Relaxed structures: amorphous SiO2/HfO2 with an oxide layer of 75% Al and 25% Be

Each slab has the added oxide between SiO2 below and HfO2 above. Learned potentials melted, quenched and relaxed it. DFT then relaxed only its middle, for up to 12 steps.

A slab (Al6Be2Hf24O107Si24), relaxed in r2SCAN:
163
Lattice="10.5 0 0 0 10.5 0 0 0 28" pbc="T T F"
O 7.487 4.775 5.042
O 4.785 4.361 5.151
O 6.222 2.207 5.314
O 2.153 3.563 5.511
O 9.976 4.324 5.476
O 9.567 6.902 5.507
Si 6.265 3.812 5.6
O 1.538 8.068 5.727
O 0.274 1.742 5.801
Si 8.825 5.439 5.805
O 9.984 9.557 5.896
O 6.051 10.086 5.874
O 8.296 1.01 5.968
Si 0.625 3.317 6.045
Si 3.409 4.463 6.034
O 2.889 5.972 6.056
O 4.306 8.141 6.131
Si 10.488 8.053 6.245
Si 6.728 1.001 6.298
Si 9.77 0.587 6.389
Si 2.859 7.511 6.496
Si 5.507 8.925 6.877
O 6.395 3.799 7.221
O 8.242 5.737 7.291
O 6.797 7.999 7.315
O 0.604 3.731 7.6
O 3.838 4.085 7.568
O 6.477 1.127 7.926
O 0.049 7.833 7.897
O 9.853 0.628 7.996
Si 7.15 6.618 8.109
O 2.609 7.785 8.08
Si 5.287 4.387 8.23
O 4.895 9.647 8.196
O 5.663 5.964 8.296
Si 1.267 8.184 8.883
Si 5.823 0.176 9.079
Si 0.635 3.277 9.156
Si 0.322 0.534 9.278
O 1.327 1.807 9.253
O 1.253 9.738 9.295
O 7.723 6.844 9.586
O 9.605 3.164 9.654
O 5.364 3.762 9.692
O 6.943 9.926 9.995
O 5.027 1.193 10.084
O 7.429 2.145 10.346
O 1.335 4.212 10.275
O 1.087 7.378 10.252
O 9.77 0.667 10.503
Si 5.876 2.506 10.552
Si 8.989 2.094 10.714
Si 7.525 6.69 11.182
Si 6.928 9.579 11.613
O 8.722 5.687 11.683
O 6.152 6.056 11.652
Si 1.434 7.212 11.798
O 7.762 8.188 11.817
Si 1.636 4.367 11.87
O 2.279 5.851 11.922
O 5.365 9.313 11.899
O 5.738 2.921 12.092
O 9.272 2.456 12.262
O 2.304 8.528 12.328
O 2.49 3.2 12.501
O 7.528 0.24 12.615
Be 5.134 5.819 12.715
O 0.111 7.106 12.714
Al 4.17 8.465 12.748
O 0.331 4.538 12.964
Si 9.691 5.778 12.952
O 2.072 0.493 13.094
O 4.141 6.852 13.209
Al 2.833 1.93 13.648
Si 5.398 3.209 13.623
Si 2.104 9.544 13.695
Hf 8.266 1.707 13.751
O 4.87 4.715 13.815
O 4.498 2.01 14.142
O 3.702 9.336 14.209
O 8.897 5.726 14.345
O 6.878 3.207 14.363
O 0.856 9.018 14.473
Al 3.833 6.097 14.846
O 9.287 3.139 14.86
O 2.211 5.243 15.05
Hf 0.739 3.79 15.14
O 1.946 2.214 15.15
Al 8.06 4.374 15.16
O 8.741 0.523 15.25
O 5.467 6.996 15.368
Be 7.641 9.797 15.734
Al 4.591 8.716 15.838
O 3.134 7.467 15.93
Al 10.326 8.883 15.879
O 6.104 9.922 15.87
O 8.701 9.093 16.537
O 7.339 4.755 16.719
O 0.436 4.84 16.818
O 3.715 10.122 16.84
O 0.602 10.244 16.815
O 0.296 2.289 16.923
O 4.085 5.163 16.939
O 3.938 2.236 16.986
O 0.351 7.638 17.022
O 7.365 1.807 17.111
Hf 1.94 6.325 17.118
Hf 9.221 0.941 17.203
Hf 2.143 1.275 17.154
Hf 5.809 6.157 17.168
Hf 5.514 0.998 17.295
O 5.191 7.959 17.72
Hf 3.916 3.743 18.489
O 2.127 2.63 18.639
Hf 7.473 3.589 18.562
Hf 0.255 3.74 18.558
O 2.273 7.811 18.612
Hf 0.576 9.068 18.581
Hf 3.857 9.071 18.625
O 9.143 2.455 18.703
O 5.642 2.674 18.716
O 2.134 5.144 18.861
O 9.474 10.333 18.887
O 2.119 10.421 18.922
O 5.39 10.472 18.949
O 9.133 4.962 19.005
O 5.749 5.195 18.971
O 0.42 3.95 20.637
O 3.922 3.947 20.636
O 7.417 3.949 20.634
O 0.424 9.2 20.641
O 3.917 9.198 20.635
O 7.419 9.197 20.638
O 0.419 1.227 20.833
O 3.918 1.226 20.834
O 7.419 1.224 20.832
O 0.42 6.478 20.832
O 3.92 6.475 20.829
O 7.42 6.477 20.832
Hf 2.168 0.112 21.123
Hf 5.667 0.113 21.12
Hf 9.169 0.114 21.122
Hf 2.17 5.363 21.118
Hf 5.669 5.363 21.118
Hf 9.169 5.365 21.119
Hf 0.419 2.7 22.222
Hf 3.919 2.7 22.223
Hf 7.418 2.701 22.22
Hf 0.421 7.949 22.224
Hf 3.92 7.95 22.22
Hf 7.42 7.95 22.223
O 2.167 1.554 22.649
O 5.669 1.555 22.644
O 9.168 1.555 22.647
O 2.17 3.995 22.594
O 5.669 3.997 22.596
O 9.166 3.997 22.593
O 2.171 6.802 22.645
O 5.67 6.804 22.644
O 9.171 6.804 22.646
O 2.173 9.245 22.6
O 5.667 9.246 22.594
O 9.168 9.246 22.597

A slab (Al6Be2Hf24O107Si24), relaxed in r2SCAN:
163
Lattice="10.5 0 0 0 10.5 0 0 0 28" pbc="T T F"
O 8.751 1.072 5.162
O 0.899 1.515 5.279
O 9.747 3.645 5.37
O 7.981 8.925 5.439
O 6.188 0.344 5.64
O 9.071 6.394 5.646
O 3.649 1.097 5.694
Si 9.928 2.061 5.75
Si 7.746 10.481 5.879
O 7.373 4.471 6.018
Si 8.949 4.845 6.151
Si 2.13 1.106 6.277
Si 8.864 7.868 6.321
O 10.311 8.581 6.4
Si 5.07 1.144 6.492
O 5.533 2.681 6.658
O 1.906 10.106 6.854
Si 6.373 3.944 7.169
O 9.815 1.931 7.379
O 2.064 2.247 7.411
O 8.029 0.079 7.485
O 5.334 5.141 7.51
Si 0.784 9.171 7.537
O 9.45 4.824 7.708
O 8.181 7.773 7.806
O 4.922 0.519 7.992
O 1.421 7.861 8.223
Si 9.256 0.728 8.317
O 7.304 3.575 8.462
O 10.433 10.126 8.549
O 3.167 4.187 8.659
Si 4.35 5.271 8.778
Si 2.384 2.801 8.874
O 3.718 6.763 8.858
Si 8.478 4.606 9.003
Si 7.74 7.487 9.332
O 7.633 5.897 9.436
Si 2.155 7.094 9.393
Si 4.575 0.758 9.552
O 1.031 3.094 9.639
O 3.265 1.703 9.692
O 6.272 8.066 9.734
O 9.034 1.296 9.82
O 1.296 5.768 9.841
O 5.138 4.996 10.158
O 4.298 9.783 10.162
O 9.465 4.36 10.267
O 5.759 1.443 10.427
Si 0.581 4.429 10.425
O 8.853 8.036 10.357
O 1.995 8.205 10.563
Si 5.123 8.521 10.766
Si 8.906 1.135 11.433
O 4.093 7.397 11.367
O 8.262 10.187 11.729
Si 5.082 4.95 11.774
Si 9.039 8.738 11.814
Si 6.223 2.05 11.871
O 7.837 2.246 11.904
O 1.033 4.152 11.952
Si 2.65 7.913 12.01
O 0.06 9.08 12.13
O 5.566 3.464 12.188
O 3.522 5.047 12.247
O 5.724 9.025 12.185
O 10.236 1.231 12.46
O 6.005 6.016 12.524
O 1.585 6.943 12.744
Be 0.494 10.299 12.814
Si 2.333 4.207 12.914
O 8.329 7.903 12.992
O 3.135 9.095 13.041
O 5.826 1.041 13.077
O 2.915 2.821 13.443
Al 4.764 10.09 13.355
Hf 6.511 7.591 13.612
O 1.67 5.021 14.242
O 0.999 0.011 14.268
Al 10.453 1.48 14.303
Si 1.14 6.673 14.308
O 3.628 0.397 14.5
O 5.934 9.456 14.57
Al 3.8 2.099 14.825
O 10.138 6.913 14.839
Al 2.506 9.518 14.914
O 8.858 1.223 14.985
O 2.171 7.666 15.06
Hf 7.003 0.536 15.159
O 0.183 2.857 15.375
O 6.314 6.974 15.387
O 5.531 2.069 15.507
Al 1.351 4.113 15.81
O 2.769 3.015 15.99
O 8.101 9.392 16.239
Hf 9.222 7.792 16.516
O 1.291 5.62 16.623
O 3.226 9.127 16.578
O 0.572 8.357 17.029
O 0.719 0.713 17.105
O 7.367 1.135 17.114
Hf 9.483 2.002 17.093
Al 5.979 7.19 17.102
O 3.951 0.926 17.205
O 4.294 6.507 17.155
Hf 2.334 7.231 17.235
O 7.762 6.653 17.346
O 8.559 3.614 17.433
Hf 5.52 2.141 17.59
Hf 2.219 2.053 17.75
O 6.029 4.021 17.87
O 5.879 8.8 17.959
O 0.678 3.331 18.1
Hf 3.996 9.779 18.376
Hf 7.611 9.96 18.429
O 3.773 3.117 18.471
Hf 7.77 5.042 18.532
O 9.192 8.724 18.535
Hf 0.584 9.721 18.546
Hf 4.278 5.042 18.624
O 9.33 0.791 18.879
O 2.367 8.583 18.854
O 5.858 0.7 19.048
Be 0.411 4.634 19.049
O 2.451 5.865 18.997
O 2.347 0.586 19.11
O 9.647 5.582 19.053
O 5.971 6.139 19.095
O 0.687 4.712 20.683
O 4.178 4.704 20.681
O 7.68 4.706 20.678
O 0.679 9.961 20.678
O 4.18 9.956 20.676
O 7.684 9.955 20.677
O 0.682 1.989 20.869
O 4.181 1.982 20.873
O 7.683 1.982 20.872
O 0.683 7.237 20.872
O 4.181 7.231 20.875
O 7.683 7.232 20.873
Hf 2.429 0.871 21.159
Hf 5.931 0.869 21.16
Hf 9.434 0.869 21.162
Hf 2.431 6.119 21.167
Hf 5.931 6.118 21.164
Hf 9.434 6.12 21.163
Hf 0.683 3.455 22.264
Hf 4.181 3.454 22.264
Hf 7.683 3.453 22.262
Hf 0.683 8.707 22.262
Hf 4.183 8.705 22.261
Hf 7.684 8.705 22.262
O 2.432 4.748 22.643
O 5.93 4.747 22.636
O 9.429 4.747 22.634
O 2.43 9.999 22.631
O 5.931 9.997 22.633
O 9.43 9.998 22.637
O 2.43 2.305 22.688
O 5.932 2.305 22.686
O 9.434 2.306 22.69
O 2.432 7.559 22.691
O 5.933 7.556 22.687
O 9.434 7.556 22.689

A slab (Al6Be2Hf24O107Si24), relaxed in r2SCAN:
163
Lattice="10.5 0 0 0 10.5 0 0 0 29" pbc="T T F"
O 8.5 3.417 5.212
O 6.526 1.433 5.73
Si 7.221 2.867 6.131
O 3.839 0.305 6.3
O 5.876 3.805 6.344
Si 9.366 3.855 6.601
Si 5.399 0.698 6.696
O 0.466 3.497 6.821
O 9.153 5.465 6.753
O 6.089 9.77 6.964
O 1.533 9.385 7.151
Si 2.679 0.043 7.447
O 3.312 3.668 7.444
O 8.234 2.994 7.483
O 7.688 7.738 7.542
O 1.906 1.447 7.679
Si 1.785 3.06 7.746
Si 4.943 3.433 7.655
O 5.182 1.82 7.886
Si 8.811 6.591 7.874
O 10.291 7.312 8.066
Si 6.584 8.789 8.131
Si 1.046 8.331 8.33
O 5.672 4.279 8.834
O 2.461 7.602 8.773
O 5.242 8.067 8.754
O 3.459 9.999 8.793
O 8.081 5.749 9.072
O 1.367 3.552 9.242
O 7.314 9.8 9.18
Si 3.756 8.474 9.325
O 0.505 9.265 9.544
Si 6.867 4.886 9.802
O 9.882 2.444 10.429
Si 0.612 3.495 10.653
Si 7.518 9.711 10.78
O 7.591 3.864 10.911
O 3.792 8.604 10.934
O 0.382 5.095 10.955
O 8.753 8.683 10.988
Si 10.325 9.061 10.978
O 6.253 5.755 11.093
O 7.921 0.714 11.236
Si 9.383 1.318 11.501
O 10.426 0.048 11.614
O 0.589 7.786 11.588
O 6.255 9.169 11.59
Si 0.98 6.267 11.899
O 1.352 2.877 11.996
O 2.588 6.186 12.049
Si 7.277 4.935 12.152
Si 4.803 8.818 12.192
O 8.465 5.877 12.634
O 9.52 2.031 12.951
O 4.803 7.38 12.981
Si 3.685 6.258 13.242
Si 0.562 2.352 13.339
O 4.397 9.889 13.313
O 0.427 6.022 13.406
O 4.271 4.815 13.489
O 6.824 4.205 13.572
O 1.224 1.02 13.996
Al 9.228 6.474 14.059
O 0.534 3.507 14.429
O 9.439 8.13 14.409
O 2.841 6.581 14.696
Be 4.308 4.264 14.866
Hf 1.291 5.212 15.028
Al 4.361 9.732 15.034
Si 6.905 4.743 15.1
O 7.301 6.341 15.06
O 6.514 9.797 15.274
Si 1.456 0.387 15.448
O 2.971 3.798 15.438
O 2.649 9.825 15.455
O 9.954 5.737 15.644
O 4.649 8.122 15.811
O 7.088 1.857 15.874
O 5.47 4.505 15.882
Al 10.114 8.434 15.935
O 8.072 4.111 16.041
Hf 6.731 7.971 16.091
O 0.255 10.093 16.237
Si 6.379 0.553 16.322
Al 3.062 7.417 16.382
O 4.744 0.387 16.508
O 1.753 1.618 16.487
O 1.229 7.746 16.593
Si 2.254 3.11 16.703
Al 9.717 4.357 16.823
O 8.476 8.717 16.802
Be 7.74 2.812 16.881
O 1.026 4.15 16.934
O 3.479 5.985 17.496
O 9.239 2.719 17.663
O 6.79 0.326 17.942
O 3.346 3.125 17.923
O 3.179 8.398 18.017
O 6.131 8.358 18.006
Hf 4.875 4.691 18.146
O 6.631 5.794 18.118
O 6.693 3.299 18.165
Hf 1.301 9.353 18.196
O 9.444 5.244 18.322
Hf 4.639 9.817 18.467
O 10.065 8.227 18.562
Hf 8.594 9.736 18.627
O 2.731 0.299 18.711
O 10.398 0.272 18.817
Al 7.865 4.714 18.946
Hf 9.89 2.104 19.496
Hf 2.977 7.019 19.64
Hf 6.576 1.922 19.67
Hf 3.132 2.021 19.668
Hf 10.042 6.636 19.727
Hf 6.42 7.184 19.682
O 4.912 0.8 19.784
O 1.366 5.898 19.775
O 4.72 5.944 19.8
O 8.256 0.864 19.907
O 1.258 2.784 19.974
O 4.785 3.321 20.02
O 8.246 3.381 20.134
O 1.547 8.57 20.078
O 4.731 8.558 20.125
O 7.968 8.632 20.103
O 8.075 6.024 20.183
O 3 2.119 21.764
O 6.496 2.123 21.767
O 10.002 2.126 21.763
O 3.001 7.37 21.755
O 6.501 7.374 21.76
O 10 7.376 21.764
O 10.002 9.902 21.95
O 3 4.645 21.951
O 6.502 4.649 21.954
O 9.999 4.653 21.961
O 3.002 9.897 21.958
O 6.503 9.902 21.953
Hf 1.248 3.534 22.246
Hf 4.751 3.53 22.245
Hf 8.252 3.537 22.248
Hf 1.251 8.784 22.242
Hf 4.753 8.784 22.242
Hf 8.252 8.785 22.242
Hf 3.002 0.868 23.348
Hf 6.502 0.867 23.348
Hf 10.003 0.869 23.344
Hf 3.002 6.118 23.339
Hf 6.502 6.121 23.343
Hf 10.002 6.123 23.349
O 1.247 2.161 23.72
O 4.747 2.163 23.724
O 8.253 2.161 23.718
O 1.253 7.413 23.715
O 4.75 7.413 23.713
O 8.251 7.415 23.716
O 1.253 4.972 23.772
O 4.751 4.971 23.765
O 8.249 4.973 23.777
O 1.25 10.219 23.771
O 4.754 10.221 23.769
O 8.252 10.22 23.77

A slab (Al6Be2Hf24O107Si24), relaxed in r2SCAN:
163
Lattice="10.5 0 0 0 10.5 0 0 0 28" pbc="T T F"
O 1.021 2.878 5.185
O 8.848 3.365 5.165
O 9.662 0.844 5.315
O 8.934 8.699 5.312
O 3.728 3.622 5.35
O 1.872 5.429 5.372
O 8.555 5.945 5.394
O 6.349 4.383 5.646
O 5.6 1.878 5.653
Si 10.038 2.383 5.705
Si 2.183 3.877 5.78
Si 7.954 4.515 5.911
O 3.03 7.819 5.999
Si 8.817 10.15 6.047
Si 5.149 3.364 6.098
Si 9.135 7.288 6.114
O 4.617 9.996 6.167
O 7.244 10.468 6.164
Si 1.817 6.752 6.327
O 0.26 7.228 6.291
Si 5.798 0.552 6.543
Si 4.233 8.568 6.834
O 5.679 7.827 7.029
O 10.024 2.492 7.332
O 2.139 3.711 7.401
O 8.171 4.303 7.526
O 8.223 7.359 7.472
O 9.385 9.998 7.548
O 4.959 3.397 7.726
O 2.187 6.271 7.838
O 5.723 0.973 8.125
Si 6.803 7.678 8.198
Si 9.48 3.697 8.274
O 3.749 8.803 8.348
O 1.15 9.013 8.345
O 0.044 4.913 8.377
Si 1.66 4.864 8.433
Si 10.202 9.527 8.829
Si 5.215 2.287 8.888
O 6.833 9.048 9.04
O 6.507 6.441 9.174
Si 2.479 8.903 9.298
O 3.771 2.189 9.6
O 9.125 3.279 9.77
O 0.065 0.271 9.887
O 2.281 4.438 9.87
O 9.245 8.694 9.856
O 6.344 2.425 10.031
O 2.411 7.614 10.294
O 2.515 10.156 10.332
Si 7.73 9.078 10.397
Si 2.825 3.06 10.563
Si 6.666 6.336 10.788
Si 1.27 0.53 10.928
O 7.525 0.059 11.027
O 1.592 2.106 10.956
O 7.645 5.096 11.118
Si 8.682 3.847 11.24
Si 6.873 1.548 11.325
O 7.267 7.795 11.301
O 5.193 6.08 11.355
O 8.007 2.533 11.947
O 3.654 3.485 11.896
Si 2.6 7.585 11.876
O 9.927 4.317 12.111
O 5.641 1.42 12.34
Al 4.182 5.119 12.306
O 2.633 6.025 12.448
O 3.826 8.42 12.466
O 1.117 0.166 12.551
O 1.191 7.879 12.715
Be 1.228 6.359 13.206
Al 10.38 3.998 13.749
O 5.099 4.522 13.672
Hf 4.758 2.47 13.774
Al 1.653 1.344 13.947
O 1.201 2.943 13.897
Al 0.904 9.314 13.882
Si 4.12 8.45 14.088
O 3.372 1.173 14.299
O 0.517 5.628 14.266
O 9.736 8.954 14.303
O 5.242 9.518 14.414
O 4.497 6.974 14.617
O 2.625 8.864 14.7
O 9.101 3.643 14.885
O 6.325 1.976 14.951
O 1.084 0.16 15.118
Al 5.95 0.279 15.336
O 7.839 7.406 15.375
Si 8.621 8.799 15.408
Hf 4.964 5.294 15.539
O 4.063 3.442 15.712
O 7.589 10.129 15.698
Be 0.451 5.695 15.78
O 6.783 4.926 16.306
Hf 7.994 3.222 16.358
Hf 2.759 10.247 16.365
O 4.781 0.418 16.698
O 1.172 4.682 16.689
O 10.112 6.559 16.728
O 3.601 5.545 17.007
O 9.195 8.952 16.989
O 2.185 1.62 17.131
Hf 8.035 6.428 17.123
O 3.607 8.475 17.153
O 9.498 1.736 17.291
Hf 2.792 3.561 17.25
O 6.945 1.923 17.618
Hf 8.139 0.193 17.678
O 8.833 4.452 17.781
Al 3.04 6.953 17.841
O 6.629 7.537 17.86
O 1.321 9.867 17.86
Hf 0.585 1.365 18.429
Hf 0.135 5.161 18.409
Hf 5.196 1.387 18.536
O 1.43 6.892 18.532
Hf 0.04 8.407 18.484
Hf 5.182 8.639 18.592
O 4.036 3.041 18.801
O 1.027 3.31 18.765
O 6.6 10.207 18.798
O 9.24 6.816 19.011
O 9.561 10.302 19.069
O 3.992 10.356 19.088
O 4.141 6.991 19.151
O 0.03 1.551 20.66
O 5.282 1.553 20.68
O 0.03 5.046 20.664
O 5.28 5.052 20.679
O 5.283 8.547 20.678
O 0.03 8.551 20.662
O 2.754 1.55 20.867
O 8.001 1.547 20.864
O 2.756 5.046 20.87
O 8.001 5.048 20.858
O 8.002 8.547 20.855
O 2.757 8.551 20.869
Hf 9.119 3.298 21.142
Hf 9.121 6.797 21.142
Hf 9.119 10.297 21.141
Hf 3.872 3.297 21.165
Hf 3.873 6.799 21.163
Hf 3.871 10.3 21.162
Hf 1.281 8.548 22.25
Hf 1.278 1.547 22.25
Hf 6.537 1.546 22.262
Hf 1.282 5.045 22.252
Hf 6.538 5.047 22.259
Hf 6.539 8.545 22.257
O 5.243 3.301 22.639
O 10.487 3.297 22.617
O 5.242 6.799 22.638
O 10.489 6.798 22.616
O 5.242 10.3 22.634
O 10.486 10.303 22.616
O 2.429 3.295 22.686
O 7.686 3.298 22.675
O 2.428 6.798 22.679
O 7.686 6.797 22.673
O 2.427 10.298 22.683
O 7.685 10.292 22.675

A slab (Al6Be2Hf24O107Si24), relaxed in r2SCAN:
163
Lattice="10.5 0 0 0 10.5 0 0 0 29" pbc="T T F"
O 0.058 4.29 5.483
O 0.013 8.662 5.475
O 9.067 2.102 5.592
O 8.322 10.027 5.554
O 1.52 6.485 5.726
O 8.272 7.332 5.749
O 2.605 4.09 5.848
O 2.578 8.879 5.815
O 6.614 1.457 5.873
O 8.034 4.657 5.946
Si 9.034 8.709 6.125
Si 8.101 0.973 6.228
Si 9.26 3.594 6.152
Si 1.323 4.971 6.223
Si 1.286 8.006 6.204
O 4.821 10.1 6.238
O 4.25 2.17 6.332
O 4.728 7.453 6.369
Si 5.319 1.043 6.728
O 4.949 4.838 6.671
Si 3.943 8.838 6.665
Si 3.852 3.66 6.761
Si 8.076 6.075 6.752
Si 5.199 6.271 7.375
O 6.773 6.34 7.636
O 9.126 8.83 7.749
O 9.481 3.463 7.769
O 9.29 6.03 7.834
O 1.049 8.034 7.816
O 8.233 0.871 7.851
O 1.112 4.947 7.851
O 3.565 8.89 8.244
O 5.707 0.946 8.319
O 3.523 3.583 8.321
Si 10.117 4.784 8.473
O 4.507 6.543 8.823
Si 10.39 8.672 8.752
Si 7.152 0.854 9.07
O 1.491 1.993 9.098
O 0.296 10.171 9.089
Si 3.829 7.869 9.486
Si 2.688 3.065 9.635
Si 0.86 0.816 10.026
O 10.013 4.612 10.041
O 7.054 10.11 10.038
O 7.679 2.021 10.065
O 10.062 7.847 10.094
O 7.263 4.705 10.275
O 2.591 7.211 10.298
O 7.168 7.692 10.284
O 2.198 4.467 10.355
O 4.764 8.693 10.539
O 3.477 2.224 10.811
O 10.16 1.419 10.918
Si 6.365 8.929 10.858
O 1.957 0.154 11.005
Si 8.694 4.564 10.967
Al 6.871 6.207 11.013
Si 2.215 5.867 11.17
Si 8.672 1.858 11.334
Si 9.959 7.165 11.537
O 8.703 6.077 11.675
O 0.767 6.269 11.809
Si 2.974 1.072 11.924
O 8.829 3.346 11.99
O 5.679 6.415 12.169
O 8.131 0.848 12.421
O 3.19 5.711 12.43
O 6.386 9.184 12.488
O 4.075 0.113 12.569
O 9.722 8.209 12.766
Be 4.784 9.3 12.791
O 2.05 1.791 13.04
Si 4.471 6.329 13.177
O 4.003 7.97 13.531
Hf 8.367 9.972 13.755
Al 0.699 1.744 14.058
O 10.082 0.425 14.316
O 4.901 5.36 14.377
O 9.262 5.912 14.361
Al 10.05 7.419 14.377
O 0.106 3.155 14.768
O 7.533 3.329 14.822
Al 2.696 8.435 14.768
O 1.291 7.242 14.887
O 7.365 0.397 15.187
Be 6.929 1.939 15.201
O 1.876 9.909 15.16
O 9.23 8.73 15.262
Hf 9.248 4.357 15.455
Hf 5.869 4.346 15.839
O 5.625 2.329 15.951
O 3.588 8.147 16.22
Hf 0.223 9.921 16.239
O 6.379 8.246 16.281
Al 1.262 6.602 16.61
O 5.095 6.019 16.823
Si 4.988 7.613 16.754
O 7.606 4.81 16.853
O 10.499 5.324 16.857
Hf 7.221 9.891 17.117
O 0.206 1.163 17.156
O 5.3 0.012 17.269
O 0.585 8.108 17.296
O 2.457 5.641 17.462
O 7.641 1.358 17.744
O 4.809 3.786 17.739
O 9.206 9.786 17.94
Hf 5.648 1.96 18.007
O 4.799 7.852 18.417
O 8.188 7.178 18.496
O 9.597 3.498 18.629
Hf 9.476 1.422 18.686
Hf 0.999 4.651 18.677
Hf 4.293 5.415 18.718
Hf 8.094 5.021 18.793
Hf 3.886 9.854 18.793
Hf 9.845 8.085 19.008
Al 6.478 7.696 19.217
O 6.77 9.446 19.159
O 1.936 9.806 19.172
O 4.326 1.191 19.253
O 2.026 3.106 19.267
O 6.976 3.287 19.325
O 6.262 5.938 19.273
O 0.26 6.424 19.453
O 2.728 5.676 19.905
O 8.499 0.649 20.433
O 0.467 1.107 20.56
O 3.835 9.113 20.676
O 0.354 4.36 20.832
O 8.564 5.413 20.848
O 8.736 8.243 20.904
O 5.147 4.627 20.964
O 6.052 8.001 21.045
Hf 1.655 2.796 21.21
Hf 6.639 3.108 21.231
Hf 1.941 9.95 21.245
Hf 7.081 9.847 21.313
O 5.944 1.187 21.385
Hf 1.547 6.057 21.467
O 1.089 8.026 21.581
O 2.968 1.346 21.737
Hf 7.219 6.53 21.992
Hf 9.639 1.032 22.155
O 2.583 4.252 22.216
O 8.272 2.527 22.277
Hf 9.427 4.34 22.373
Hf 4.427 8.167 22.448
Hf 9.811 8.31 22.614
O 7.149 4.603 22.679
O 3.13 6.58 22.674
Hf 4.554 0.937 22.818
O 0.235 2.72 22.798
Hf 4.437 4.84 22.779
O 8.461 9.988 22.821
O 0.459 10.082 22.766
O 0.01 6 22.858
O 5.745 9.748 22.939
O 3.232 9.729 22.978
O 5.515 6.553 23.212
O 4.884 2.887 23.293
O 8.278 7.288 23.385

A slab (Al6Be2Hf24O107Si24), relaxed in r2SCAN:
163
Lattice="10.5 0 0 0 10.5 0 0 0 28" pbc="T T F"
O 4.976 3.59 5.196
O 7.311 4.863 5.247
O 5.118 6.359 5.256
O 6.064 8.851 5.308
O 5.819 0.955 5.397
O 8.28 0.032 5.528
O 8.697 2.614 5.502
O 0.345 1.408 5.574
O 3.318 1.573 5.674
Si 5.746 4.946 5.712
Si 4.845 2.131 5.948
O 3.46 8.271 5.911
Si 6.719 10.214 5.932
O 9.864 5.05 6.005
Si 5.002 7.804 5.985
Si 9.296 1.217 6.078
Si 8.514 4.124 6.059
Si 1.825 1.175 6.252
O 1.703 10.051 6.257
O 1.164 7.209 6.463
Si 2.095 8.552 6.737
Si 0.31 5.913 7.037
O 5.679 4.941 7.345
O 1.847 2.175 7.54
O 5.481 2.404 7.458
O 7.958 3.794 7.556
O 5.318 7.782 7.585
O 6.62 9.999 7.57
O 9.252 0.925 7.707
O 1.253 4.799 7.769
Si 6.4 3.652 8.029
O 9.771 6.56 8.062
O 2.117 8.838 8.336
Si 1.799 3.466 8.518
Si 5.643 9.071 8.519
O 8.858 8.914 8.736
O 4.357 10.012 8.837
Si 8.941 0.019 9.014
Si 9.494 7.542 9.34
O 3.08 3.876 9.408
Si 2.866 9.732 9.467
O 0.695 2.887 9.576
O 6.611 3.371 9.589
O 2.301 0.719 9.789
O 10.3 0.273 9.85
O 6.204 8.423 9.877
O 7.699 0.433 9.998
O 6.004 5.768 10.111
Si 0.889 1.416 10.2
O 8.341 6.895 10.262
O 0.234 7.811 10.363
Si 6.775 7.088 10.573
Si 6.243 4.309 10.84
O 2.619 8.863 10.83
Si 3.381 4.33 10.957
O 3.339 5.915 11.184
O 4.829 3.766 11.361
Si 1.22 8.357 11.533
Si 7.381 0.414 11.6
O 0.695 1.624 11.782
O 2.413 3.571 12.034
O 6.657 1.792 12.096
O 7.257 4.484 12.06
O 6.597 7.129 12.226
O 6.468 9.737 12.16
O 8.831 0.372 12.359
O 0.643 9.615 12.398
Si 10.404 0.534 12.638
O 1.556 7.249 12.691
Al 3.245 6.645 12.759
Al 5.792 8.471 13.145
Al 7.471 5.788 13.175
O 4.125 8.01 13.386
Si 2.302 3.928 13.61
O 9.013 6.353 13.577
Si 6.443 2.128 13.669
O 3.413 5.167 13.841
O 0.862 4.476 13.991
O -0.001 1.185 14.149
O 5.124 2.975 14.115
O 7.795 2.653 14.343
O 5.897 0.716 14.411
Hf 0.188 6.294 14.515
O 2.654 2.718 14.677
O 6.53 5.769 14.672
O 0.155 8.396 14.687
O 2.868 0.279 14.849
O 6.55 8.632 14.757
Al 4.208 1.503 14.935
Be 6.929 10.117 14.873
Al 8.987 1.651 15.014
O 8.394 0.006 15.19
Hf 2.099 8.952 15.209
Hf 4.89 4.745 15.414
O 2.11 6.946 15.492
Al 9.669 9.369 15.712
Hf 1.314 1.539 15.911
O 10.091 5.812 16.289
Hf 6.865 7.193 16.284
O 0.727 10.124 16.311
O 4.934 6.58 16.415
O 9.8 2.073 16.501
O 4.537 1.513 16.62
O 5.954 3.754 16.681
O 8.632 8.417 16.73
O 3.334 4.633 16.844
O 3.161 8.78 16.957
Hf 2.991 6.606 17.286
O 7.71 5.737 17.47
O 1.798 2.316 17.601
Be 7.012 4.379 17.592
O 6.348 8.532 17.863
O 7.334 0.658 18.075
Hf 5.617 2.034 18.146
Hf 9.778 5.684 18.192
O 1.486 5.638 18.272
Hf 4.489 9.06 18.41
Hf 8.93 2.009 18.467
O 7.347 3.213 18.509
Hf 2.511 3.844 18.546
Hf 8.258 9.235 18.577
O 9.956 3.763 18.94
O 9.656 0.156 18.967
O 4.414 3.505 18.988
O 4.08 7.224 18.96
O 9.533 7.48 18.999
O 4.676 0.396 19.054
O 3.136 5.509 20.646
O 8.383 5.514 20.646
O 3.133 9.025 20.643
O 8.382 9.024 20.642
O 3.134 2.016 20.651
O 8.384 2.012 20.651
O 0.409 2.014 20.85
O 5.659 2.011 20.84
O 0.406 5.511 20.843
O 5.657 5.507 20.847
O 0.406 9.015 20.84
O 5.656 9.01 20.843
Hf 4.54 0.261 21.132
Hf 9.79 0.264 21.135
Hf 4.541 3.757 21.137
Hf 9.792 3.76 21.138
Hf 4.546 7.259 21.133
Hf 9.794 7.264 21.13
Hf 1.877 2.012 22.237
Hf 7.124 2.008 22.233
Hf 1.878 5.511 22.229
Hf 7.129 5.508 22.232
Hf 1.877 9.016 22.227
Hf 7.129 9.012 22.229
O 3.167 0.264 22.606
O 8.416 0.26 22.607
O 3.168 3.763 22.61
O 8.416 3.763 22.606
O 3.17 7.265 22.599
O 8.421 7.265 22.599
O 0.725 0.261 22.661
O 5.973 0.261 22.658
O 0.728 3.765 22.664
O 5.976 3.756 22.662
O 0.731 7.263 22.652
O 5.982 7.259 22.658
